Relaxed structures from a DFT study of an O vacancy holding one H in amorphous InGaZnO4 (cooled at 270 K/ps)

They can include metastable forms and reference structures, such as a clean host or a free molecule. Learned potentials proposed many of the starting structures, and made any amorphous part.

A periodic cell (Ga24HIn24O95Zn24, charge -1), relaxed in HSE06:
168
Lattice="13.0094 0 0 0 13.0094 0 0 0 13.0094" pbc="T T T"
Ga 3.676 0.837 0.007
O 7.306 2.651 0.07
O 6.868 10.13 0.123
O 8.844 7.867 0.331
O 3.222 2.576 0.537
O 11.758 3.416 0.6
O 3.278 6.043 0.554
Zn 3.849 8.173 0.595
Ga 8.249 11.229 0.624
O 12.796 10.061 0.69
In 5.333 5.629 0.781
O 8.151 13.007 0.845
O 7.394 5.388 1.149
O 11.713 12.661 1.124
Zn 10.665 7.357 1.222
O 5.534 7.577 1.509
O 4.181 12.917 1.51
In 7.32 8.708 1.603
In 11.011 10.726 1.725
Ga 10.872 4.146 1.944
O 0.865 6.989 1.93
O 1.352 12.237 1.865
In 7.315 3.457 2.108
O 10.088 5.781 2.142
Zn 0.406 8.892 2.097
O 3.618 9.29 2.14
O 5.012 4.118 2.243
O 8.712 10.374 2.213
Zn 2.601 6.108 2.42
In 2.969 11.207 2.369
In 3.071 2.95 2.521
O 9.453 3.031 2.495
O 11.276 8.694 2.5
O 1.144 1.979 2.611
Zn 7.896 0.315 2.777
In 12.819 0.3 2.799
O 6.672 1.806 3.053
Zn 8.602 6.091 3.24
In 5.117 0.471 3.293
Ga 4.78 8.368 3.339
O 12.097 4.409 3.435
O 1.968 4.499 3.426
O 6.534 8.884 3.517
O 1.259 9.921 3.525
O 6.585 12.118 3.532
Zn 0.178 6.19 3.582
O 11.443 11.554 3.627
O 4.079 6.643 3.667
Ga 0.385 3.14 3.773
O 7.352 4.843 3.927
Zn 5.399 5.105 3.909
Zn 7.462 10.52 3.903
Ga 10.047 2.134 3.994
O 9.285 0.493 4.096
O 11.853 1.764 4.076
O 3.73 12.007 4.126
O 3.668 1.835 4.232
O 9.012 7.762 4.261
Ga 10.824 8.271 4.257
O 11.741 6.731 4.729
Ga 2.131 8.948 4.83
Ga 10.11 12.04 4.822
O 0.635 12.837 4.821
Zn 2.446 0.352 4.897
O 1.459 7.252 4.96
O 3.983 9.101 4.958
Zn 10.871 5.059 5.135
In 12.944 10.904 5.088
O 8.838 10.8 5.246
O 9.767 3.308 5.371
Zn 3.119 6.199 5.432
O 11.796 9.279 5.414
O 1.088 2.659 5.462
O 4.601 4.556 5.566
Zn 8.061 4.242 5.696
In 3.13 3.179 5.824
Zn 12.456 0.984 5.916
Ga 8.279 7.383 5.94
In 4.221 11.079 5.934
O 1.589 10.12 6.183
O 11.191 12.445 6.249
O 9.218 5.841 6.27
O 6.524 6.973 6.32
Zn 12.814 7.71 6.312
O 6.153 10.308 6.445
O 3.256 12.817 6.602
O 2.098 4.917 6.669
Ga 7.954 10.48 6.818
O 11.702 4.652 6.87
O 6.931 3.582 7.068
O 4.04 6.808 7.143
In 5.214 8.499 7.149
Zn 10.384 3.022 7.239
In 0.456 3.727 7.204
In 5.665 5.225 7.31
O 8.392 8.716 7.255
O 12.238 2.067 7.519
O 11.391 7.687 7.617
O 3.761 9.993 7.677
O 2.908 2.295 7.791
O 1.211 7.856 7.905
Zn 10.127 12.677 7.852
Ga 1.804 9.61 8.021
In 10.574 5.906 8.093
O 8.497 11.628 8.098
Ga 2.897 0.463 8.236
O 9.545 1.517 8.228
In 2.415 6.264 8.351
O 0.063 10.342 8.498
In 7.654 2.311 8.576
H 6.311 1.123 8.704
O 9.436 4.157 8.692
O 4.274 4.693 8.943
Zn 11.896 8.854 8.949
O 1.272 4.439 9.093
O 6.902 5.86 9.132
In 7.773 7.882 9.066
O 1.341 0.14 9.199
Ga 2.95 3.466 9.199
Zn 11.436 1.726 9.295
O 5.721 8.311 9.314
Zn 4.149 10.867 9.431
O 4.177 12.85 9.369
O 11.45 12.781 9.371
Ga 0.061 11.852 9.499
O 9.392 6.779 9.637
O 2.455 9.908 9.815
O 11.898 5.808 9.917
Ga 8.387 4.929 9.979
O 3.19 6.818 10.238
In 8.252 11.543 10.169
In 5.188 6.194 10.338
Ga 5.649 0.142 10.448
O 7.241 3.409 10.354
O 5.94 11.253 10.376
Ga 0.016 4.526 10.525
O 12 3.009 10.604
O 8.068 9.346 10.557
O 2.607 2.735 10.796
O 11.155 8.62 10.78
O 7.446 0.477 10.929
Ga 2.658 8.468 10.92
Zn 1.501 1.127 10.956
Ga 10.764 6.657 11.072
O 12.663 11.243 11.241
In 6.086 9.295 11.348
In 10.724 12.304 11.416
O 9.208 5.386 11.648
O 5.04 1.369 11.743
Ga 6.077 2.964 11.728
Zn 9.544 9.158 11.794
O 12.813 0.864 11.914
O 4.987 4.492 11.918
O 6.469 6.956 11.879
O 4.141 8.945 11.923
Zn 12.668 9.291 11.903
O 10.047 1.274 11.962
O 0.992 4.957 12.006
O 1.243 8.194 12.01
O 2.396 12.885 12.169
Ga 11.634 2.229 12.297
In 2.855 4.205 12.32
Ga 8.271 1.198 12.455
Ga 8.047 6.297 12.694
O 11.624 6.825 12.701
O 9.921 10.752 12.86
Zn 0.565 6.606 12.954
In 0.518 12.15 13.007

A periodic cell (Ga24HIn24O95Zn24, charge +1), relaxed in r2SCAN:
168
Lattice="13.0094 0 0 0 13.0094 0 0 0 13.0094" pbc="T T T"
O 7.287 2.735 0.045
Ga 3.606 0.905 0.057
O 6.801 10.205 0.076
O 8.863 8.022 0.285
Ga 8.17 11.387 0.359
O 3.159 2.658 0.483
O 11.766 3.531 0.597
O 3.28 6.096 0.554
Zn 3.769 8.184 0.606
O 8.114 0.136 0.673
O 12.763 9.995 0.702
In 5.342 5.706 0.79
O 11.592 12.512 0.891
O 7.414 5.485 1.224
Zn 10.665 7.416 1.242
O 5.564 7.691 1.492
O 4.03 12.98 1.57
In 7.36 8.922 1.653
O 8.975 10.468 1.734
In 11.056 10.656 1.789
O 1.262 12.181 1.863
Ga 10.861 4.196 1.969
O 0.852 6.956 1.953
In 7.292 3.463 2.111
O 10.091 5.84 2.134
Zn 0.43 8.849 2.123
O 5.056 4.115 2.203
O 3.564 9.277 2.171
Zn 2.592 6.093 2.425
In 2.928 11.207 2.442
In 3.07 2.951 2.489
O 9.444 3.059 2.467
Zn 7.929 0.275 2.635
O 1.123 1.951 2.594
O 11.316 8.663 2.582
In 12.774 0.295 2.76
O 6.729 1.763 3.066
O 6.583 11.984 3.133
Zn 8.556 6.106 3.191
In 5.149 0.459 3.272
Ga 4.804 8.348 3.294
O 1.961 4.477 3.433
O 12.084 4.396 3.464
O 1.26 9.928 3.54
Zn 0.182 6.157 3.616
O 4.098 6.622 3.645
O 6.548 8.938 3.555
O 11.464 11.613 3.604
Ga 0.39 3.126 3.782
Zn 5.404 5.087 3.891
O 9.259 0.472 4.005
O 11.823 1.733 4.04
Ga 10.014 2.124 3.952
O 7.359 4.837 3.952
O 3.693 1.85 4.209
O 3.766 12.03 4.161
O 9.035 7.745 4.269
Ga 10.857 8.219 4.329
Zn 6.957 10.634 4.353
O 11.769 6.683 4.814
Ga 2.143 8.908 4.812
Ga 10.082 12.055 4.796
O 0.65 12.809 4.764
Zn 2.425 0.444 4.857
O 1.464 7.229 4.926
O 4.008 9.075 4.97
In 12.952 10.904 5.13
Zn 10.889 5.012 5.183
O 8.751 10.876 5.221
O 9.758 3.259 5.371
Zn 3.118 6.18 5.421
O 1.079 2.569 5.464
O 11.832 9.263 5.462
O 4.664 4.529 5.557
Zn 8.06 4.207 5.688
In 3.143 3.181 5.825
Zn 12.515 0.963 5.874
Ga 8.341 7.359 5.949
In 3.981 11.063 5.994
O 1.687 10.135 6.187
O 11.185 12.421 6.236
O 9.223 5.787 6.322
O 6.199 10.375 6.321
O 6.582 7.008 6.391
Zn 12.863 7.639 6.36
O 2.085 4.89 6.567
O 3.083 12.83 6.609
O 11.719 4.521 6.918
Ga 8.019 10.469 6.852
Zn 10.548 2.898 7.143
O 6.93 3.512 7.083
O 4.029 6.793 7.111
In 5.173 8.503 7.07
O 8.479 8.726 7.247
In 0.556 3.622 7.315
In 5.686 5.239 7.289
O 12.308 1.921 7.549
O 11.373 7.651 7.602
O 2.883 2.312 7.819
O 3.797 9.98 7.75
O 1.248 7.796 7.874
Zn 10.198 12.644 7.873
Ga 1.768 9.551 8.034
In 10.614 5.849 8.129
Ga 2.769 0.477 8.244
O 9.604 1.49 8.184
O 8.572 11.586 8.189
In 2.431 6.111 8.368
O 0.003 10.341 8.444
In 7.948 2.614 8.632
O 9.451 4.145 8.83
O 4.286 4.761 8.883
Zn 11.809 8.873 8.901
In 7.719 7.848 8.987
O 1.165 4.558 9.061
O 6.921 5.816 9.158
O 1.249 0.142 9.256
Zn 11.481 1.674 9.32
Ga 3.793 3.038 9.29
O 5.671 8.274 9.303
O 4.15 12.865 9.323
H 5.201 2.274 9.464
Zn 4.039 10.873 9.498
Ga 0.005 11.804 9.524
O 11.328 12.714 9.554
O 9.358 6.802 9.652
O 2.363 9.897 9.827
O 11.829 5.882 9.973
Ga 8.428 5.041 10.096
In 7.937 11.494 10.129
In 5.171 6.221 10.308
O 3.15 6.772 10.29
O 7.963 9.386 10.447
O 12.046 3.044 10.537
O 7.347 3.406 10.461
Ga 0.023 4.617 10.467
O 5.796 11.261 10.487
Ga 5.473 0.134 10.576
O 7.397 0.494 10.698
O 2.66 2.78 10.712
O 11.066 8.724 10.742
Zn 1.472 1.252 10.938
Ga 2.605 8.429 10.919
Ga 10.725 6.75 11.114
O 12.721 11.201 11.279
In 6.021 9.194 11.385
Ga 6.024 3.011 11.73
Zn 9.444 9.218 11.693
O 10.03 1.45 11.84
O 9.249 5.483 11.756
O 9.328 11.272 11.825
In 11.04 12.579 11.768
O 5.079 1.34 11.908
O 4.978 4.542 11.883
O 6.472 6.989 11.889
O 4.064 8.973 11.933
Zn 12.599 9.171 11.936
O 12.804 0.945 11.989
O 0.913 4.957 12.036
O 1.238 8.189 12.072
O 2.414 12.939 12.099
Ga 11.647 2.424 12.243
In 2.826 4.293 12.206
Ga 8.25 1.349 12.297
O 11.655 7.053 12.695
Ga 8.056 6.405 12.771
Zn 0.559 6.588 13
In 0.673 12.052 12.95

A periodic cell (Ga24HIn24O95Zn24, charge +1), relaxed in HSE06:
168
Lattice="13.0094 0 0 0 13.0094 0 0 0 13.0094" pbc="T T T"
O 7.281 2.718 0.032
Ga 3.608 0.905 0.074
O 6.809 10.213 0.057
O 8.839 8.011 0.285
Ga 8.184 11.387 0.347
O 3.147 2.652 0.505
O 3.286 6.087 0.547
O 11.741 3.533 0.593
Zn 3.801 8.191 0.596
O 8.123 0.125 0.686
O 12.744 9.995 0.705
In 5.325 5.683 0.799
O 11.603 12.508 0.897
O 7.382 5.449 1.178
Zn 10.648 7.407 1.242
O 5.575 7.673 1.476
In 7.346 8.929 1.619
O 4.031 12.979 1.584
O 8.987 10.454 1.704
In 11.057 10.662 1.797
O 0.853 6.955 1.946
O 1.258 12.159 1.875
Ga 10.85 4.193 1.972
In 7.291 3.461 2.095
O 10.072 5.832 2.14
Zn 0.416 8.843 2.119
O 5.035 4.11 2.209
O 3.595 9.303 2.153
Zn 2.596 6.098 2.416
In 2.941 11.214 2.443
In 3.054 2.95 2.504
O 9.438 3.058 2.475
Zn 7.912 0.284 2.647
O 1.12 1.94 2.607
O 11.3 8.666 2.581
In 12.787 0.285 2.777
O 6.704 1.775 3.041
Zn 8.568 6.113 3.228
O 6.569 12.011 3.187
In 5.138 0.469 3.284
Ga 4.809 8.354 3.282
O 1.942 4.478 3.41
O 12.075 4.382 3.467
O 6.552 8.951 3.512
O 1.272 9.909 3.535
Zn 0.194 6.142 3.611
O 4.107 6.631 3.632
O 11.462 11.612 3.61
Ga 0.383 3.116 3.786
O 7.356 4.833 3.933
Zn 5.397 5.074 3.892
O 9.266 0.472 3.999
O 11.825 1.722 4.037
Ga 10.018 2.12 3.95
O 3.682 1.854 4.218
O 3.758 12.029 4.165
O 9.043 7.746 4.299
Ga 10.863 8.219 4.328
Zn 6.971 10.624 4.354
O 11.782 6.689 4.802
Ga 2.156 8.901 4.813
Ga 10.081 12.061 4.806
O 0.644 12.797 4.778
Zn 2.426 0.43 4.881
O 1.482 7.225 4.916
O 4.013 9.082 4.954
In 12.975 10.881 5.09
Zn 10.898 5.021 5.189
O 8.751 10.885 5.239
O 9.761 3.252 5.369
Zn 3.127 6.178 5.421
O 1.083 2.581 5.468
O 11.835 9.272 5.452
O 4.654 4.527 5.562
Zn 8.065 4.206 5.671
In 3.147 3.175 5.843
Zn 12.499 0.95 5.883
Ga 8.346 7.36 5.975
In 3.999 11.053 5.984
O 1.68 10.12 6.181
O 11.154 12.451 6.248
O 9.228 5.787 6.317
O 6.2 10.364 6.323
O 6.586 7.007 6.404
Zn 12.862 7.646 6.357
O 2.095 4.881 6.573
O 3.098 12.805 6.621
O 11.715 4.538 6.923
Ga 8.014 10.471 6.861
Zn 10.545 2.907 7.141
O 6.928 3.534 7.076
O 4.036 6.794 7.109
In 5.181 8.498 7.086
In 0.542 3.645 7.297
In 5.679 5.247 7.286
O 8.463 8.729 7.265
O 12.306 1.947 7.544
O 11.377 7.65 7.607
O 3.803 9.973 7.728
O 2.936 2.296 7.818
O 1.262 7.79 7.859
Zn 10.172 12.663 7.89
Ga 1.766 9.545 8.027
In 10.616 5.859 8.135
Ga 2.791 0.471 8.248
O 9.59 1.514 8.198
O 8.556 11.584 8.204
In 2.436 6.111 8.36
O 0.011 10.336 8.47
In 7.951 2.655 8.613
O 9.445 4.169 8.821
O 4.294 4.764 8.88
Zn 11.797 8.878 8.906
O 1.156 4.566 9.042
In 7.721 7.85 9.003
O 6.917 5.825 9.164
O 1.265 0.138 9.255
Zn 11.494 1.678 9.318
Ga 3.797 3.046 9.299
O 5.685 8.283 9.289
O 4.166 12.865 9.329
H 5.213 2.292 9.512
Zn 4.052 10.869 9.474
Ga 0.013 11.809 9.531
O 9.359 6.81 9.647
O 11.339 12.721 9.557
O 2.381 9.889 9.806
O 11.818 5.864 9.979
Ga 8.424 5.052 10.091
In 7.928 11.491 10.136
In 5.17 6.221 10.305
O 3.17 6.793 10.256
O 7.349 3.405 10.445
O 7.957 9.392 10.449
O 12.053 3.043 10.545
Ga 0.03 4.613 10.461
O 5.798 11.253 10.485
Ga 5.472 0.122 10.597
O 7.387 0.466 10.736
O 2.656 2.788 10.711
O 11.065 8.716 10.755
Zn 1.479 1.241 10.945
Ga 2.612 8.432 10.907
Ga 10.726 6.742 11.118
O 12.727 11.221 11.29
In 6.021 9.196 11.374
Ga 6.026 3.003 11.713
O 9.23 5.503 11.744
Zn 9.439 9.22 11.689
O 9.335 11.28 11.813
In 11.046 12.584 11.768
O 5.068 1.334 11.916
O 10.03 1.436 11.857
O 4.974 4.532 11.881
O 6.468 7.005 11.858
O 4.07 8.972 11.918
Zn 12.607 9.185 11.934
O 12.796 0.947 11.994
O 0.935 4.96 12.018
O 1.233 8.187 12.039
O 2.401 12.947 12.134
Ga 11.639 2.423 12.245
In 2.828 4.27 12.222
Ga 8.25 1.332 12.309
O 11.644 7.039 12.701
Ga 8.027 6.405 12.759
Zn 0.556 6.591 12.983
In 0.658 12.07 12.968

A periodic cell (Ga24HIn24O95Zn24, charge +1), relaxed in r2SCAN:
168
Lattice="13.0094 0 0 0 13.0094 0 0 0 13.0094" pbc="T T T"
O 7.276 2.762 0.021
O 6.791 10.194 0.076
Ga 3.602 0.896 0.15
O 8.857 8.015 0.259
Ga 8.163 11.376 0.349
O 11.735 3.595 0.524
O 3.227 2.644 0.65
O 3.288 6.131 0.575
Zn 3.804 8.262 0.625
O 8.085 0.123 0.687
O 12.733 9.982 0.682
In 5.345 5.742 0.833
O 11.578 12.493 0.876
O 7.41 5.492 1.228
Zn 10.659 7.409 1.205
O 5.564 7.721 1.517
O 4.08 12.871 1.562
In 7.365 8.937 1.68
O 8.961 10.463 1.729
In 11.036 10.658 1.798
O 1.258 12.185 1.845
Ga 10.823 4.191 1.929
O 0.82 6.99 1.91
In 7.257 3.465 2.122
O 10.06 5.839 2.09
Zn 0.403 8.869 2.138
O 3.546 9.277 2.22
O 5.055 4.175 2.276
O 9.404 3.057 2.433
Zn 2.578 6.195 2.416
In 2.893 11.217 2.521
O 1.19 1.964 2.604
O 11.296 8.653 2.559
Zn 7.898 0.259 2.652
In 3.115 3.049 2.68
In 12.798 0.293 2.755
O 6.693 1.759 3.067
Zn 8.548 6.097 3.179
O 6.576 11.952 3.151
In 5.125 0.406 3.287
Ga 4.803 8.366 3.34
O 12.047 4.376 3.409
O 1.884 4.606 3.409
O 1.246 9.949 3.537
Zn 0.163 6.127 3.561
O 6.55 8.941 3.588
O 11.44 11.614 3.605
Ga 0.361 3.127 3.734
O 4.085 6.633 3.689
O 11.777 1.724 3.945
Ga 9.973 2.129 3.931
O 9.225 0.477 4.014
O 7.34 4.845 3.974
Zn 5.402 5.147 3.978
O 3.704 12.095 4.211
O 3.826 1.861 4.269
O 9.032 7.729 4.259
Ga 10.854 8.202 4.313
Zn 6.919 10.642 4.424
O 0.661 12.804 4.718
O 11.736 6.637 4.764
Ga 2.149 8.915 4.796
Ga 10.068 12.073 4.808
O 1.42 7.274 4.875
Zn 2.292 0.798 5.016
O 4.005 9.136 4.987
In 12.927 10.926 5.138
Zn 10.881 4.968 5.168
O 8.759 10.873 5.236
O 9.746 3.276 5.348
Zn 2.971 5.926 5.323
O 1.008 2.494 5.367
O 11.852 9.239 5.432
O 4.568 4.468 5.62
Zn 8.061 4.219 5.706
Zn 12.494 0.976 5.794
Ga 8.327 7.365 5.936
In 3.806 11.164 6.016
In 4.729 2.487 6.173
O 1.69 10.163 6.167
O 11.202 12.435 6.23
O 9.174 5.78 6.345
O 6.551 7.043 6.34
Zn 12.877 7.579 6.287
O 6.23 10.383 6.372
H 5.524 0.99 6.523
O 1.752 5.259 6.623
O 2.847 12.879 6.704
O 11.69 4.453 6.916
Ga 8.056 10.462 6.877
O 6.747 3.529 7.017
In 5.148 8.569 6.996
In 0.63 3.646 7.061
O 3.994 6.842 7.059
Zn 10.556 2.823 7.197
O 8.501 8.704 7.247
In 5.602 5.372 7.306
O 12.373 1.938 7.496
O 11.398 7.581 7.549
O 9.338 1.434 7.784
O 3.076 2.355 7.831
O 3.776 10.043 7.753
Zn 10.208 12.724 7.885
O 1.105 7.969 7.99
Ga 1.762 9.68 8.036
In 10.591 5.802 8.089
O 8.656 11.535 8.231
Ga 2.786 0.577 8.349
In 2.347 6.34 8.293
O 13.005 10.43 8.398
In 7.878 2.581 8.539
O 9.366 4.091 8.799
Zn 11.939 8.81 8.814
O 4.299 4.754 8.952
In 7.715 7.849 8.977
O 1.316 4.414 9.062
O 6.88 5.838 9.142
Ga 2.991 3.525 9.239
O 1.175 0.296 9.33
Zn 12.218 1.549 9.335
O 5.664 8.289 9.291
O 4.184 12.928 9.366
Zn 4.072 10.906 9.492
Ga 0.008 11.814 9.547
O 11.365 12.793 9.544
O 9.36 6.752 9.614
O 2.348 10.022 9.847
O 11.878 5.825 9.92
Ga 8.358 5.006 10.055
In 7.945 11.472 10.129
O 3.112 6.877 10.195
O 7.154 3.357 10.334
In 5.12 6.243 10.329
O 12.163 3.027 10.533
Ga 0.094 4.607 10.468
O 7.971 9.363 10.451
O 5.793 11.236 10.502
Ga 5.477 0.084 10.678
O 11.085 8.685 10.664
O 7.381 0.451 10.758
O 2.67 2.781 10.86
Ga 2.581 8.51 10.899
Ga 10.734 6.713 11.038
Zn 1.498 1.265 11.11
O 12.69 11.203 11.272
In 6.031 9.171 11.387
Ga 5.975 3.033 11.747
O 9.185 5.43 11.707
Zn 9.48 9.193 11.661
O 9.335 11.256 11.822
In 11.012 12.603 11.764
O 5.025 1.373 11.897
O 10.001 1.465 11.867
O 4.956 4.571 11.944
O 6.452 6.986 11.892
O 4.059 8.97 11.921
Zn 12.55 9.166 11.909
O 12.773 0.946 12.011
O 0.988 5.014 12.006
O 1.206 8.225 12.024
Ga 11.607 2.437 12.215
O 2.413 12.93 12.172
Ga 8.226 1.344 12.325
In 2.841 4.266 12.409
O 11.625 7.015 12.641
Ga 8.054 6.394 12.758
Zn 0.549 6.629 12.97
In 0.641 11.994 12.962

A periodic cell (Ga24HIn24O95Zn24, charge +1), relaxed in HSE06:
168
Lattice="13.0094 0 0 0 13.0094 0 0 0 13.0094" pbc="T T T"
O 7.273 2.743 0.014
O 6.795 10.203 0.052
Ga 3.608 0.9 0.158
O 8.828 8.008 0.263
Ga 8.171 11.377 0.33
O 11.707 3.582 0.526
O 3.291 6.118 0.574
Zn 3.829 8.266 0.617
O 8.087 0.112 0.692
O 3.212 2.644 0.653
O 12.71 9.982 0.683
In 5.328 5.725 0.844
O 11.579 12.485 0.873
O 7.38 5.461 1.195
Zn 10.637 7.404 1.205
O 5.568 7.707 1.503
In 7.344 8.951 1.648
O 4.077 12.885 1.578
O 8.967 10.45 1.694
In 11.03 10.662 1.798
Ga 10.81 4.189 1.931
O 0.822 6.989 1.909
O 1.242 12.149 1.854
In 7.257 3.463 2.112
O 10.043 5.833 2.092
Zn 0.389 8.865 2.128
O 3.569 9.304 2.201
O 5.04 4.168 2.278
O 9.396 3.061 2.443
Zn 2.578 6.185 2.416
In 2.902 11.226 2.511
O 1.195 1.939 2.619
O 11.279 8.657 2.559
Zn 7.878 0.262 2.661
In 3.107 3.039 2.676
In 12.805 0.282 2.765
O 6.669 1.765 3.037
Zn 8.557 6.102 3.209
O 6.561 11.975 3.214
In 5.115 0.413 3.305
Ga 4.801 8.378 3.328
O 12.038 4.367 3.407
O 1.866 4.581 3.37
O 6.546 8.958 3.546
O 1.253 9.926 3.536
Zn 0.169 6.114 3.557
O 11.435 11.611 3.601
Ga 0.354 3.118 3.718
O 4.095 6.643 3.678
O 11.777 1.713 3.924
Ga 9.977 2.126 3.927
O 9.229 0.477 4.004
O 7.343 4.84 3.962
Zn 5.401 5.136 3.969
O 3.683 12.098 4.206
O 3.821 1.872 4.271
O 9.042 7.723 4.292
Ga 10.859 8.201 4.31
Zn 6.925 10.63 4.448
O 0.65 12.793 4.724
O 11.75 6.645 4.76
Ga 2.148 8.895 4.793
Ga 10.067 12.081 4.81
O 1.439 7.252 4.879
Zn 2.269 0.824 5.018
O 3.997 9.143 4.975
In 12.935 10.909 5.091
Zn 10.893 4.975 5.182
O 8.777 10.871 5.247
O 9.759 3.265 5.349
Zn 3.009 5.957 5.346
O 0.982 2.504 5.365
O 11.854 9.245 5.425
O 4.601 4.478 5.629
Zn 8.072 4.215 5.695
Zn 12.483 0.974 5.796
Ga 8.358 7.361 5.973
In 3.708 11.162 5.996
In 4.718 2.506 6.174
O 1.673 10.152 6.162
O 11.181 12.462 6.231
O 9.197 5.769 6.346
Zn 12.871 7.596 6.294
O 6.588 7.054 6.397
O 6.285 10.334 6.39
H 5.536 1.024 6.507
O 1.839 5.203 6.646
O 2.83 12.896 6.705
O 11.7 4.476 6.928
Ga 8.094 10.44 6.888
O 6.761 3.552 7.025
In 5.165 8.587 6.999
In 0.623 3.665 7.051
O 4.024 6.859 7.054
Zn 10.558 2.834 7.198
In 5.616 5.384 7.315
O 8.553 8.692 7.281
O 12.374 1.961 7.496
O 11.408 7.579 7.572
O 3.778 10.056 7.72
O 9.332 1.457 7.816
O 3.107 2.354 7.844
O 1.148 7.944 7.936
Zn 10.194 12.741 7.894
Ga 1.75 9.66 8.036
In 10.597 5.809 8.106
O 8.665 11.524 8.244
In 2.381 6.338 8.284
Ga 2.795 0.584 8.352
O 13.008 10.412 8.433
In 7.881 2.617 8.534
O 9.366 4.11 8.806
Zn 11.867 8.843 8.828
O 4.296 4.769 8.949
In 7.71 7.847 8.982
O 1.31 4.416 9.058
Ga 2.986 3.538 9.232
O 6.875 5.843 9.16
O 1.184 0.293 9.334
Zn 12.226 1.548 9.33
O 5.672 8.296 9.283
O 4.184 12.928 9.368
Zn 4.081 10.906 9.461
O 11.377 12.792 9.547
O 9.356 6.759 9.616
Ga 0.014 11.817 9.556
O 2.369 9.998 9.822
O 11.861 5.804 9.939
Ga 8.357 5.018 10.057
In 7.935 11.471 10.125
O 3.128 6.885 10.18
O 7.153 3.355 10.328
In 5.121 6.244 10.331
O 7.958 9.369 10.444
O 12.179 3.017 10.545
Ga 0.097 4.602 10.469
O 5.793 11.236 10.489
Ga 5.475 0.079 10.68
O 11.068 8.684 10.685
O 7.372 0.43 10.778
O 2.666 2.794 10.852
Ga 2.588 8.506 10.896
Ga 10.727 6.705 11.05
Zn 1.505 1.263 11.118
O 12.698 11.216 11.282
In 6.024 9.175 11.368
Ga 5.98 3.03 11.744
O 9.167 5.452 11.705
Zn 9.456 9.195 11.66
O 9.334 11.266 11.805
In 11.016 12.602 11.762
O 5.019 1.372 11.893
O 10.001 1.448 11.876
O 4.955 4.563 11.947
O 6.44 7 11.871
O 4.062 8.975 11.912
Zn 12.554 9.172 11.91
O 12.768 0.941 12.015
O 1.001 5.01 12
O 1.202 8.219 11.999
Ga 11.602 2.429 12.216
O 2.401 12.939 12.204
Ga 8.225 1.327 12.331
In 2.844 4.257 12.408
O 11.615 7.013 12.647
Ga 8.022 6.396 12.753
Zn 0.545 6.627 12.961
In 0.625 12.012 12.973
